Relaxed surfaces of ZrO2 (P21/m)

Miller indices refer to the conventional cell with roughly a = 10.4 Å, b = 3.5 Å, c = 27.9 Å, beta = 101.7°. A slab's termination, or an adsorbate's site, needn't be the most stable one. Unless it was free, the lattice is the bulk crystal's, which may come from another functional.

A (001) slab (52 O and 26 Zr atoms), relaxed in r2SCAN:
78
Lattice="3.449 0 0 0 10.3955 0 0 0 40.9769" pbc="T T F"
O 0.862 0.088 7.268
O 2.587 7.952 8.136
Zr 2.587 10.018 8.161
O 0.862 3.621 9.208
Zr 0.862 7.303 9.335
O 0.862 9.3 9.619
O 2.587 1.035 9.787
O 2.587 6.158 9.926
Zr 2.587 3.12 10.085
Zr 0.862 0.224 11.254
O 0.862 7.296 11.425
O 0.862 2.257 11.486
O 2.587 4.254 11.871
O 2.587 9.706 11.874
Zr 2.587 6.326 12.056
Zr 0.862 3.458 13.229
O 0.862 0.229 13.433
O 0.862 5.549 13.385
O 2.587 7.608 13.803
O 2.587 2.54 13.859
Zr 2.587 9.687 14.031
Zr 0.862 6.803 15.157
O 0.862 3.533 15.386
O 0.862 8.867 15.375
O 2.587 0.519 15.806
O 2.587 5.871 15.781
Zr 2.587 2.594 16.01
Zr 0.862 10.111 17.138
O 0.862 1.793 17.345
O 0.862 6.848 17.32
O 2.587 3.846 17.759
O 2.587 9.175 17.764
Zr 2.587 5.921 17.949
Zr 0.862 3.044 19.1
O 0.862 5.118 19.295
O 0.862 10.167 19.296
O 2.587 2.106 19.722
O 2.587 7.161 19.714
Zr 2.587 9.234 19.921
Zr 0.862 6.358 21.056
O 0.862 3.091 21.255
O 0.862 8.432 21.263
O 2.587 0.079 21.682
O 2.587 5.425 21.681
Zr 2.587 2.153 21.877
Zr 0.862 9.671 23.027
O 0.862 1.351 23.218
O 0.862 6.417 23.213
O 2.587 3.404 23.632
O 2.587 8.745 23.657
Zr 2.587 5.481 23.839
Zr 0.862 2.603 24.967
O 0.862 4.678 25.171
O 0.862 9.721 25.196
O 2.587 1.664 25.591
O 2.587 6.725 25.602
Zr 2.587 8.789 25.819
Zr 0.862 5.905 26.946
O 0.862 2.657 27.118
O 0.862 7.984 27.174
O 2.587 4.968 27.544
O 2.587 10.044 27.592
Zr 2.587 1.739 27.748
Zr 0.862 9.266 28.921
O 0.862 0.943 29.106
O 0.862 5.886 29.103
O 2.587 2.94 29.491
O 2.587 8.297 29.552
Zr 2.587 4.973 29.723
Zr 0.862 2.077 30.892
O 0.862 9.435 31.05
O 0.862 4.162 31.19
O 2.587 6.292 31.358
Zr 2.587 8.289 31.642
O 2.587 1.576 31.769
Zr 0.862 5.574 32.816
O 0.862 7.641 32.841
O 2.587 5.109 33.709

A (10-1) slab (104 O and 52 Zr atoms), relaxed in r2SCAN:
156
Lattice="3.449 0 0 0 27.9281 0 0 0 37.4551" pbc="T T F"
O 2.587 19.069 7.775
O 0.862 21.757 7.906
Zr 0.862 19.713 8.55
Zr 2.587 22.613 8.898
O 2.587 10.606 8.989
O 0.862 13.296 9.016
O 2.587 24.661 9.015
Zr 0.862 11.306 9.714
O 2.587 20.765 9.793
Zr 2.587 14.226 10.03
O 0.862 23.06 10.123
O 2.587 16.339 10.153
O 0.862 18.808 10.441
Zr 0.862 25.042 10.374
O 0.862 4.893 10.638
O 2.587 2.202 10.738
O 2.587 12.388 10.92
O 0.862 14.736 11.124
O 2.587 26.011 11.2
Zr 0.862 16.823 11.311
Zr 0.862 2.929 11.443
Zr 2.587 5.865 11.595
O 2.587 7.989 11.587
O 0.862 10.472 11.687
Zr 2.587 19.951 11.674
O 2.587 22.078 12.228
O 2.587 17.889 12.339
O 0.862 24.495 12.37
O 2.587 4.078 12.572
O 0.862 6.452 12.666
Zr 0.862 8.544 12.703
O 0.862 20.32 12.676
Zr 2.587 11.638 12.824
O 2.587 13.766 13.242
Zr 0.862 22.529 13.202
O 0.862 16.2 13.344
Zr 2.587 25.648 13.295
O 0.862 2.228 13.456
O 2.587 27.762 13.501
O 2.587 9.671 13.681
O 0.862 12.055 13.85
Zr 0.862 14.213 14.232
O 2.587 23.739 14.332
Zr 2.587 17.303 14.372
O 0.862 26.141 14.367
Zr 2.587 3.422 14.514
Zr 0.862 0.31 14.568
O 2.587 19.406 14.711
O 2.587 5.592 14.77
O 0.862 8.067 14.778
O 0.862 21.821 15.097
O 2.587 15.375 15.279
O 0.862 17.722 15.444
O 2.587 1.514 15.479
O 0.862 3.924 15.509
Zr 0.862 6.109 15.707
Zr 2.587 9.203 15.761
Zr 0.862 19.825 15.782
O 2.587 11.295 16.112
O 0.862 13.635 16.242
Zr 2.587 22.985 16.297
O 2.587 7.307 16.736
O 0.862 27.903 16.65
O 0.862 9.629 16.847
O 2.587 20.914 16.816
O 0.862 23.773 16.952
Zr 0.862 11.71 17.202
Zr 2.587 14.796 17.275
Zr 2.587 0.997 17.478
O 2.587 3.07 17.644
O 0.862 5.573 17.72
O 2.587 16.899 17.665
O 0.862 19.264 17.818
O 2.587 12.862 18.211
O 0.862 15.206 18.331
O 0.862 1.478 18.682
Zr 0.862 3.652 18.655
Zr 2.587 6.755 18.739
Zr 0.862 17.303 18.717
Zr 2.587 20.406 18.8
O 2.587 22.58 18.773
O 2.587 8.852 19.124
O 0.862 11.196 19.244
O 2.587 4.794 19.637
O 2.587 18.485 19.735
O 0.862 7.159 19.791
O 0.862 20.988 19.811
Zr 0.862 23.061 19.977
Zr 0.862 9.262 20.18
Zr 2.587 12.348 20.253
O 2.587 0.285 20.503
O 0.862 3.144 20.639
O 2.587 14.429 20.608
O 0.862 16.751 20.719
O 2.587 24.083 20.805
Zr 0.862 1.073 21.158
O 2.587 10.423 21.213
O 0.862 12.763 21.343
Zr 2.587 4.233 21.673
Zr 0.862 14.855 21.694
Zr 2.587 17.949 21.748
O 2.587 20.134 21.947
O 2.587 6.336 22.011
O 0.862 22.544 21.976
O 0.862 8.683 22.176
O 2.587 2.237 22.358
O 0.862 4.652 22.744
O 2.587 15.991 22.677
O 0.862 18.466 22.685
Zr 0.862 20.637 22.941
Zr 2.587 23.748 22.887
O 0.862 0.319 23.123
Zr 0.862 6.755 23.083
O 2.587 25.845 23.088
Zr 2.587 9.845 23.223
O 2.587 12.003 23.605
O 0.862 14.387 23.774
O 2.587 21.83 23.999
O 0.862 24.224 23.954
O 2.587 7.858 24.111
O 0.862 10.292 24.214
Zr 0.862 26.338 24.16
Zr 2.587 1.529 24.253
Zr 0.862 12.42 24.631
O 2.587 3.738 24.78
Zr 2.587 15.514 24.752
O 2.587 17.606 24.789
O 0.862 19.98 24.883
O 0.862 6.169 25.116
O 2.587 27.491 25.086
O 0.862 1.98 25.227
Zr 0.862 4.107 25.781
O 2.587 13.587 25.768
O 0.862 16.069 25.868
Zr 0.862 18.193 25.86
Zr 2.587 21.129 26.012
Zr 2.587 7.235 26.144
O 2.587 9.322 26.331
O 0.862 25.975 26.255
O 0.862 11.671 26.535
O 0.862 21.856 26.717
O 2.587 19.165 26.817
O 2.587 5.25 27.014
Zr 2.587 26.944 27.081
O 2.587 0.998 27.332
O 0.862 7.719 27.302
Zr 0.862 9.832 27.425
O 0.862 3.293 27.662
Zr 2.587 12.752 27.742
O 2.587 10.762 28.439
O 0.862 27.325 28.44
O 0.862 13.452 28.466
Zr 0.862 1.445 28.557
Zr 2.587 4.346 28.905
O 2.587 2.301 29.549
O 0.862 4.989 29.68

A (11-3) slab (208 O and 104 Zr atoms), relaxed in r2SCAN with the first 185 atoms held:
312
Lattice="10.9527 0 0 2.7619 28.6344 0 0 0 30.9852" pbc="T T F"
O 1.466 5.128 11.781
O 7.098 17.823 11.841
O 8.99 13.301 11.948
O 2.437 11.742 12.04
Zr 7.011 23.39 12.046
O 3.655 25.999 12.002
O 10.391 27.61 11.958
Zr 5.769 9.081 12.092
Zr 2.515 24.231 12.135
O 4.629 7.314 12.224
Zr 1.273 9.922 12.18
O 5.847 21.57 12.186
O 8.846 5.702 12.269
O 10.247 20.011 12.278
O 12.138 15.489 12.386
O 6.818 28.184 12.445
O 5.597 13.921 12.485
Zr 10.208 25.563 12.505
Zr 5.578 26.436 12.538
Zr 8.95 11.226 12.553
Zr 4.405 12.131 12.606
O 8.985 23.782 12.612
O 7.762 9.408 12.684
O 2.438 22.16 12.726
O 1.271 7.854 12.796
O 4.34 17.669 12.828
O 3.013 3.324 12.855
O 8.744 16.091 12.927
Zr 13.255 27.739 12.911
Zr 12.085 13.415 12.986
Zr 8.756 28.543 13.009
O 10.907 11.611 13.116
Zr 7.567 14.289 13.057
O 12.173 25.918 13.079
O 4.351 10.071 13.202
O 5.581 24.349 13.161
O 10.549 4.171 13.315
O 5.931 5.255 13.289
O 7.497 19.848 13.271
Zr 2.868 1.275 13.415
Zr 4.293 15.6 13.428
O 11.889 18.275 13.365
Zr 10.711 16.473 13.494
O 4.275 28.167 13.466
O 3.103 13.804 13.552
O 8.723 26.56 13.589
O 7.521 12.206 13.662
O 10.63 22.042 13.701
O 9.428 7.688 13.774
O 4.095 20.444 13.811
Zr 1.569 4.339 13.948
O 2.923 6.081 13.897
Zr 7.439 17.775 13.869
Zr 2.905 18.648 13.935
O 4.84 1.443 14.048
O 6.262 15.974 13.999
O 9.458 0.359 14.074
O 10.654 14.4 14.093
O 1.617 9.899 14.202
O 7.243 22.637 14.247
O 2.847 24.177 14.162
O 5.978 8.33 14.284
Zr 10.584 19.959 14.306
Zr 9.395 5.705 14.354
O 9.407 18.157 14.436
Zr 6.066 20.833 14.377
O 1.423 2.29 14.509
Zr 4.896 6.509 14.452
O 2.858 16.579 14.536
O 4.76 12.088 14.638
O 5.927 26.394 14.567
O 10.388 24.84 14.679
Zr 1.62 7.812 14.826
O 9.166 10.466 14.751
Zr 2.793 22.117 14.757
Zr 9.201 23.022 14.81
O 11.333 6.064 14.918
Zr 7.943 8.685 14.858
O 12.554 20.327 14.879
O 6.012 18.759 14.978
O 7.904 14.237 15.085
O 13.522 26.934 15.139
O 9.305 28.546 15.095
Zr 4.683 10.017 15.229
O 1.351 12.678 15.177
Zr 5.925 24.326 15.183
Zr 11.14 10.858 15.317
O 4.761 22.506 15.323
Zr 12.381 25.167 15.271
O 7.76 6.638 15.406
O 3.543 8.249 15.361
O 9.161 20.947 15.415
O 11.052 16.425 15.523
O 2.97 0.485 15.582
O 4.511 14.857 15.622
Zr 9.122 26.498 15.642
Zr 7.864 12.162 15.69
Zr 3.319 13.067 15.743
O 7.899 24.718 15.749
Zr 4.492 27.371 15.675
O 6.676 10.344 15.821
O 11.137 8.79 15.933
O 12.305 23.096 15.863
Zr 9.407 0.04 16.048
O 1.927 4.259 15.992
O 3.254 18.604 15.965
Zr 4.908 0.844 16.146
Zr 10.999 14.35 16.123
O 7.658 17.026 16.064
Zr 6.481 15.225 16.194
O 11.086 26.854 16.216
O 3.265 11.007 16.338
O 9.821 12.547 16.253
O 4.495 25.285 16.298
O 4.845 6.191 16.426
O 6.411 20.784 16.408
O 9.463 5.107 16.452
O 10.803 19.21 16.501
O 0.427 0.469 16.603
Zr 1.781 2.21 16.552
Zr 3.207 16.536 16.565
Zr 9.625 17.409 16.631
O 2.017 14.74 16.689
O 7.637 27.496 16.726
O 6.435 13.141 16.799
O 9.544 22.978 16.838
O 8.342 8.623 16.911
O 3.009 21.38 16.948
O 1.837 7.016 17.034
Zr 6.353 18.71 17.006
Zr 11.435 5.275 17.085
O 5.176 16.909 17.136
Zr 12.772 19.584 17.072
O 8.372 1.294 17.211
O 3.754 2.378 17.185
O 9.568 15.335 17.23
O 11.484 10.834 17.339
O 12.714 25.113 17.299
O 4.892 9.266 17.421
Zr 9.498 20.895 17.443
O 6.157 23.572 17.384
Zr 8.309 6.64 17.491
Zr 4.98 21.769 17.514
O 0.337 3.226 17.646
Zr 3.809 7.445 17.589
O 8.321 19.093 17.573
O 1.772 17.515 17.673
O 4.841 27.33 17.704
O 3.674 13.024 17.774
O 9.302 25.775 17.816
O 8.08 11.402 17.888
Zr 12.659 23.053 17.894
Zr 8.115 23.957 17.947
Zr 11.486 8.748 17.963
Zr 6.857 9.621 17.995
O 11.467 21.263 18.016
O 10.247 7 18.055
O 4.926 19.694 18.115
O 5.457 0.847 18.232
O 6.818 15.172 18.222
O 11.217 13.614 18.314
Zr 4.839 25.261 18.32
O 12.436 27.87 18.276
Zr 3.597 10.953 18.366
Zr 11.295 26.102 18.408
O 6.674 7.573 18.543
O 2.457 9.185 18.498
Zr 10.053 11.794 18.454
O 3.675 23.441 18.46
O 8.074 21.883 18.552
O 1.884 1.421 18.719
O 9.966 17.361 18.66
Zr 6.778 13.098 18.827
O 3.425 15.792 18.759
Zr 8.036 27.434 18.779
Zr 3.406 28.307 18.812
Zr 2.233 14.002 18.88
O 6.812 25.653 18.886
O 5.59 11.28 18.958
O 11.219 24.031 19
O 0.841 5.195 19.129
O 10.051 9.725 19.07
O 2.168 19.54 19.102
Zr 8.321 0.976 19.185
O 6.571 17.962 19.201
O 11.333 5.888 7.476
O 5.217 4.707 7.567
O 3.554 7.755 7.799
O 8.072 6.779 7.915
O 6.677 10.142 8.175
Zr 0.485 4.141 8.306
Zr 6.905 5.11 8.396
O 11.296 8.724 8.459
Zr 3.783 5.912 8.586
Zr 10.071 6.996 8.62
O 2.439 4.186 8.684
O 9.863 12.222 8.662
O 3.466 10.856 8.874
Zr 6.899 8.371 8.967
Zr 2.397 8.905 8.997
O 2.038 14.347 9.098
O 9.688 4.857 9.173
O 5.713 6.575 9.187
O 6.65 13.063 9.338
Zr 10.1 10.417 9.443
Zr 5.452 11.213 9.437
O 8.847 8.65 9.534
O 5.215 16.526 9.544
O 2.283 6.864 9.719
O 9.812 15.21 9.784
Zr 2.254 12.52 9.88
Zr 8.661 13.325 9.906
O 1.047 10.763 9.991
O 8.372 18.704 9.953
O 5.377 9.146 10.073
O 0.491 3.312 10.223
O 6.905 4.381 10.185
O 2.014 17.387 10.218
Zr 5.436 14.706 10.325
Zr 11.823 15.474 10.333
O 4.197 12.924 10.38
O 11.515 20.901 10.399
O 10.477 6.816 10.616
O 8.57 11.264 10.55
O 5.159 19.55 10.642
O 4.039 5.098 10.689
Zr 8.595 16.882 10.746
Zr 4.022 17.648 10.769
Zr 2.512 3.413 10.859
O 7.365 15.1 10.853
O 3.732 23.098 10.889
O 2.679 8.945 11.015
O 11.699 13.431 10.988
O 7.099 7.461 11.137
O 8.3 21.738 11.08
Zr 11.742 19.058 11.183
Zr 7.168 19.816 11.196
O 2.5 1.531 11.281
Zr 10.418 4.84 11.296
O 10.511 17.288 11.286
O 6.823 25.262 11.303
Zr 5.933 5.68 11.408
O 5.819 11.144 11.449
O 3.911 15.605 11.427
O 11.422 24.003 11.547
O 10.261 9.564 11.588
Zr 3.921 21.235 11.633
Zr 10.302 21.996 11.633
Zr 2.68 6.89 11.721
O 2.702 19.461 11.727
Zr 9.031 7.825 11.775
O 8.451 5.557 19.241
O 3.783 6.612 19.238
Zr 3.881 1.755 19.292
Zr 9.901 15.367 19.316
Zr 5.35 16.119 19.338
O 8.79 13.412 19.396
O 9.991 27.757 19.358
O 5.367 21.756 19.495
O 3.44 26.206 19.458
Zr 0.805 3.063 19.627
O 2.37 12.167 19.619
O 9.718 20.074 19.614
O 10.332 1.29 19.716
Zr 2.101 17.555 19.768
Zr 8.478 18.323 19.769
O 11.907 15.654 19.856
O 8.504 23.941 19.923
O 6.558 28.383 19.856
O 5.548 14.281 20.07
O 12.872 22.245 20.061
Zr 10.077 5.784 20.178
Zr 5.259 19.733 20.185
Zr 11.616 20.491 20.203
O 7.329 2.186 20.303
O 2.752 3.252 20.317
O 4.114 17.815 20.305
O 11.692 26.048 20.385
O 8.687 16.479 20.538
O 5.084 24.42 20.484
O 10.187 3.806 20.641
Zr 8.395 21.917 20.621
Zr 3.838 22.686 20.618
O 7.27 19.995 20.733
O 3.847 28.236 20.791
O 8.236 26.597 20.898
O 11.849 18.668 20.995
Zr 6.98 24.863 21.046
Zr 11.58 24.049 21.064
O 4.537 1.695 21.238
O 10.408 22.133 21.154
O 8.647 0.01 21.363
O 4.079 20.853 21.396
Zr 3.779 26.25 21.507
Zr 10.168 26.967 21.514
O 2.639 24.288 21.599
O 0.889 2.167 21.711
O 7.228 23.028 21.832
Zr 10.513 0.508 21.9
Zr 6.995 28.366 21.92
O 5.805 26.459 22.022
O 10.218 5.699 22.209
Zr 7.228 1.812 22.31
Zr 2.818 2.633 22.335
O 10.386 25.124 22.281
O 8.983 28.488 22.53
Zr 10.682 3.817 22.654
O 13.56 27.319 22.727
O 9.398 2.163 22.896
O 2.971 0.787 23.047
O 6.182 2.93 23.232
O 1.621 3.907 23.33

A (100) slab (104 O and 52 Zr atoms), relaxed in r2SCAN with the first 100 atoms held:
156
Lattice="3.449 0 0 0 27.9278 0 0 0 36.1652" pbc="T T F"
O 0.862 10.06 11.781
O 2.587 13.639 11.858
O 2.587 27.577 11.949
Zr 0.862 6.286 11.975
O 0.862 24.04 12.082
O 0.862 4.166 12.379
O 2.587 7.766 12.526
Zr 2.587 25.519 12.494
O 0.862 18.228 12.727
Zr 0.862 0.475 12.759
O 2.587 21.827 12.874
O 2.587 1.953 13.171
Zr 2.587 19.707 13.278
O 0.862 26.344 13.304
O 0.862 12.354 13.395
O 2.587 15.933 13.472
Zr 0.862 22.611 13.682
Zr 2.587 13.824 13.933
O 0.862 6.463 14.058
O 2.587 10.06 14.147
O 0.862 20.471 14.084
O 2.587 24.13 14.209
Zr 0.862 16.724 14.274
Zr 2.587 7.945 14.591
O 0.862 14.613 14.731
O 0.862 0.881 14.797
O 2.587 4.177 14.793
O 2.587 18.182 14.815
Zr 0.862 10.852 14.942
Zr 2.587 2.153 15.211
O 0.862 8.729 15.393
O 2.587 12.323 15.48
Zr 0.862 4.996 15.648
O 0.862 22.727 15.722
O 0.862 2.95 16.231
O 2.587 6.429 16.152
Zr 2.587 24.269 16.298
O 0.862 16.903 16.354
O 2.587 20.457 16.437
O 0.862 25.22 16.646
Zr 2.587 18.361 16.892
O 0.862 11.052 17.016
O 2.587 14.624 17.105
Zr 0.862 21.249 17.225
Zr 2.587 12.517 17.555
O 0.862 5.208 17.714
O 0.862 19.148 17.705
O 2.587 8.779 17.762
O 2.587 22.72 17.753
Zr 0.862 15.411 17.912
Zr 2.587 6.678 18.242
O 0.862 13.303 18.362
O 2.587 16.875 18.451
Zr 0.862 9.566 18.575
O 2.587 2.708 18.821
O 0.862 7.47 19.03
O 2.587 11.025 19.113
Zr 0.862 3.659 19.168
O 2.587 24.977 19.236
O 0.862 21.499 19.315
O 2.587 5.201 19.745
Zr 2.587 22.932 19.819
O 0.862 15.605 19.987
O 2.587 19.199 20.074
Zr 0.862 25.775 20.256
Zr 2.587 17.076 20.525
O 0.862 9.745 20.652
O 2.587 13.315 20.735
O 0.862 23.751 20.674
O 2.587 27.047 20.67
Zr 0.862 19.983 20.876
Zr 2.587 11.204 21.193
O 0.862 3.798 21.257
O 0.862 17.867 21.32
O 2.587 7.457 21.383
O 2.587 21.465 21.409
Zr 0.862 14.104 21.534
Zr 2.587 5.316 21.785
O 0.862 11.994 21.995
O 2.587 15.574 22.072
O 2.587 1.583 22.163
Zr 0.862 8.221 22.189
O 0.862 25.975 22.296
O 0.862 6.101 22.593
O 2.587 9.7 22.74
Zr 2.587 27.453 22.708
O 0.862 20.162 22.941
Zr 0.862 2.409 22.973
O 2.587 23.762 23.088
O 2.587 3.887 23.385
O 0.862 0.351 23.518
Zr 2.587 21.642 23.492
O 0.862 14.289 23.609
O 2.587 17.868 23.686
Zr 0.862 24.546 23.896
Zr 2.587 15.758 24.147
O 0.862 8.397 24.272
O 0.862 22.406 24.298
O 2.587 11.995 24.361
O 2.587 26.064 24.423
O 2.587 6.72 7.374
O 0.862 3.561 7.467
Zr 2.587 4.75 8.038
O 2.587 1.02 8.434
Zr 0.862 7.584 8.464
Zr 0.862 1.925 8.89
O 2.587 8.841 8.865
O 0.862 5.641 8.972
O 2.587 22.808 8.987
O 0.862 19.7 9.111
O 2.587 3.374 9.556
O 2.587 17.16 9.741
Zr 2.587 20.852 9.653
O 0.862 13.882 9.816
Zr 0.862 23.693 10.073
Zr 2.587 15.096 10.389
O 2.587 24.969 10.437
O 0.862 7.826 10.49
O 2.587 11.399 10.46
Zr 0.862 18.02 10.627
O 0.862 21.765 10.625
Zr 2.587 9.269 10.945
O 0.862 1.887 11.007
O 2.587 5.521 11.206
O 0.862 16.005 11.214
O 2.587 19.425 11.196
Zr 0.862 12.212 11.263
Zr 2.587 3.394 11.601
Zr 0.862 18.661 24.465
Zr 2.587 9.854 24.848
O 2.587 6.126 24.874
O 0.862 16.562 24.919
O 0.862 2.932 25.03
O 2.587 20.097 25.049
Zr 0.862 12.793 25.204
Zr 2.587 4.198 25.405
O 2.587 14.241 25.636
O 0.862 10.662 25.669
Zr 0.862 7.033 25.832
O 0.862 24.563 25.924
O 2.587 8.211 26.356
O 0.862 5.075 26.499
O 0.862 18.875 26.566
O 2.587 22.27 26.598
Zr 2.587 26.016 26.591
O 0.862 26.928 27.023
O 2.587 16.489 27.101
Zr 2.587 20.244 27.154
O 0.862 13.288 27.278
Zr 0.862 23.153 27.402
Zr 2.587 14.559 27.652
O 2.587 24.405 27.991
Zr 0.862 17.402 28.07
O 0.862 21.099 28.052
O 2.587 18.539 28.635
O 0.862 15.442 28.737
